Relaxed structures from a DFT study of Ge on Si's site next to interstitial O in SiO2 (P3221)

They can include metastable forms, forms that only their symmetry keeps from distorting, and reference structures, such as a clean host or a free molecule. Many lattices were held, and may come from another functional. Learned potentials proposed many of the starting structures, and made any amorphous part.

A supercell with the defect (1 Ge, 97 O and 47 Si atoms, charge -1, net moment 1 μB), relaxed in HSE06:
145
Lattice="-12.2981 4.2602 0 -2.4596 -12.7805 0 7.3788 4.2602 10.8321" pbc="T T T"
Si -8.526 -6.269 0.021
Si -3.603 -6.263 0.002
Si -8.569 2.252 0.013
Si -6.114 -2.066 0.055
O -12.009 2.688 0.548
O -4.619 -10.303 0.621
O -11.992 -6.038 0.629
O -2.158 -6.002 0.643
O -9.534 -1.779 0.632
O -7.081 -6.02 0.686
O -4.677 -1.792 0.719
O -7.119 2.479 0.677
O -2.16 -11.03 1.128
O -12.008 -2.495 1.125
O -2.175 -2.405 1.13
O -9.612 1.791 1.144
O -9.543 -6.777 1.165
O -4.615 -6.77 1.152
O -7.119 -2.656 1.17
O -4.628 1.801 1.159
Si -11.099 2.043 1.729
Si -3.609 -10.782 1.784
Si -11.005 -6.545 1.801
Si -6.051 -6.511 1.826
Si -1.142 -6.479 1.812
Si -8.557 -2.295 1.81
Si -3.602 -2.234 1.839
Si -6.077 2.021 1.818
O 0.506 -3.564 2.188
O -11.541 -7.931 2.421
O -1.671 -7.881 2.422
O -6.573 -7.883 2.485
O -9.147 -3.621 2.491
O -4.055 -3.626 2.512
O -6.531 0.633 2.484
O -1.669 0.635 2.461
O -3.535 -9.645 2.922
O 1.329 -1.156 2.948
O -8.382 -1.142 2.913
O -10.951 -5.448 2.972
O -5.933 -5.393 2.98
O -1.073 -5.383 2.967
O -3.546 -1.103 2.989
O -6.01 3.16 2.961
Si -7.538 -8.489 3.625
Si -2.595 -8.512 3.576
Si -10.1 -4.248 3.638
Si -0.089 -4.233 3.611
Si -7.492 -0.008 3.61
Si -2.609 0.038 3.63
Si -10.023 4.233 3.581
Si -4.994 -4.271 3.654
O 1.469 -4.768 4.031
O -0.995 -2.917 4.069
O -3.545 -7.396 4.239
O -8.476 -7.341 4.25
O -11.123 -3.19 4.244
O -8.408 1.148 4.245
O 1.342 1.118 4.226
O -3.553 1.195 4.239
O -5.952 -3.152 4.302
O -1.678 -9.158 4.734
O -9.083 3.624 4.743
O -9.128 -4.855 4.785
O -4.067 -4.91 4.811
O -6.578 -0.644 4.774
O -1.708 -0.545 4.831
O -4.168 3.669 4.802
O -0.133 -4.847 5.292
Si -3.605 -6.323 5.443
Si -8.575 -6.223 5.413
Ge 1.174 -6.099 5.373
Si -6.076 -2.016 5.442
Si -1.145 -1.976 5.351
Si 1.283 2.242 5.381
Si -8.552 2.255 5.401
Si -3.641 2.282 5.427
O -9.511 -1.635 6.039
O 2.741 2.45 6.021
O -7.123 -5.968 6.059
O -4.635 -1.744 6.103
O 0.272 -1.722 6.081
O -7.117 2.531 6.081
O -2.195 2.509 6.093
O -2.196 -6.209 6.18
O -4.692 -6.814 6.528
O -2.17 -2.548 6.472
O 2.729 -2.506 6.547
O -7.102 -2.505 6.583
O -4.657 1.769 6.57
O 0.276 1.773 6.551
O -7.098 6.025 6.578
O 0.364 -6.912 6.751
Si -6.117 -6.512 7.197
Si -3.581 -2.285 7.194
Si 1.284 -2.252 7.212
Si -8.575 -2.225 7.192
Si -6.107 2.013 7.225
Si -1.165 2.003 7.227
Si 3.735 2.001 7.203
Si -1.106 -6.602 7.307
O 3.171 -7.869 7.806
O -4.107 -3.661 7.844
O -4.205 4.9 7.837
O 0.788 -3.623 7.884
O -6.616 0.622 7.854
O -1.651 0.613 7.875
O 3.247 0.618 7.867
O -1.619 -7.955 8.025
O 3.768 3.135 8.345
O -5.991 -5.402 8.359
O -1.09 -5.406 8.409
O 3.837 -5.42 8.408
O -3.466 -1.188 8.374
O 1.382 -1.138 8.379
O -6.032 3.119 8.397
O -1.092 3.105 8.399
Si 2.244 -8.492 8.963
Si -5.049 -4.268 9.004
Si -0.149 -4.262 9.026
Si -7.528 -0.01 9.026
Si -2.578 -0.021 9.032
Si 2.316 -0.004 9.026
Si -5.085 4.261 9.027
Si -0.171 4.221 9.107
O -5.98 -3.12 9.641
O 1.323 -7.376 9.668
O -1.074 -3.119 9.687
O 3.846 -3.127 9.679
O -3.534 1.106 9.667
O 1.387 1.139 9.673
O -5.999 5.392 9.707
O -1.122 5.372 9.706
O -4.098 3.617 10.124
O 5.659 3.656 10.094
O -4.117 -4.887 10.163
O 0.801 -4.862 10.188
O -6.571 -0.624 10.171
O -1.651 -0.623 10.207
O 3.244 -0.628 10.187
O 0.684 3.578 10.313
Si 1.296 -6.253 10.821
Si -6.065 -2.011 10.809
Si -3.61 2.247 10.813
Si 6.211 2.322 10.796
